Relaxed structures: CaFeSn3

Films of CaFeSn3 with (100) faces were cut to different thicknesses. Each has the bulk's composition, and bare surfaces. Indices refer to the conventional cell of the ordered crystal (I4mm). The in-plane lattice was held at the bulk's, and all atoms relaxed.

The (100) surface of CaFeSn3 (I4mm), 4.7 Å film, spin-polarized, relaxed in PBEsol:
10
Lattice="10.565 0 0 0 4.7176 0 0 0 15.3588" pbc="T T F"
Sn 8.064 0 5.876
Sn 9.95 2.359 6.223
Sn 2.524 0 6.724
Ca 5.1 2.359 6.816
Fe 1.704 2.359 7.207
Fe 6.987 0 8.152
Ca 10.383 0 8.543
Sn 7.807 2.359 8.635
Sn 4.667 0 9.135
Sn 2.782 2.359 9.482

The (100) surface of CaFeSn3 (I4mm), 7.1 Å film, spin-polarized, relaxed in PBEsol:
15
Lattice="10.565 0 0 0 4.7176 0 0 0 17.7176" pbc="T T F"
Sn 2.631 0 6.35
Sn 7.893 0 6.437
Sn 9.822 2.359 6.373
Fe 1.772 2.359 6.472
Ca 5.282 2.359 6.807
Sn 4.513 0 8.859
Fe 7.003 0 8.859
Ca 10.533 0 8.859
Sn 2.419 2.359 8.859
Sn 8.041 2.359 8.859
Ca 5.282 2.359 10.911
Fe 1.772 2.359 11.246
Sn 7.893 0 11.281
Sn 9.822 2.359 11.345
Sn 2.631 0 11.367

The (100) surface of CaFeSn3 (I4mm), 9.4 Å film, spin-polarized, relaxed in PBEsol:
20
Lattice="10.565 0 0 0 4.7176 0 0 0 20.0764" pbc="T T F"
Sn 8.092 0 6.216
Sn 10.075 2.359 6.265
Sn 2.469 0 6.483
Fe 1.889 2.359 6.878
Ca 5.077 2.359 6.96
Fe 6.909 0 8.445
Sn 7.922 2.359 8.525
Ca 10.545 0 8.751
Sn 4.537 0 9.113
Sn 2.451 2.359 9.261
Sn 7.734 0 10.816
Sn 9.819 2.359 10.964
Ca 5.263 2.359 11.326
Sn 2.64 0 11.552
Fe 1.627 2.359 11.632
Ca 10.359 0 13.117
Fe 7.172 0 13.198
Sn 7.752 2.359 13.594
Sn 4.792 0 13.811
Sn 2.81 2.359 13.861
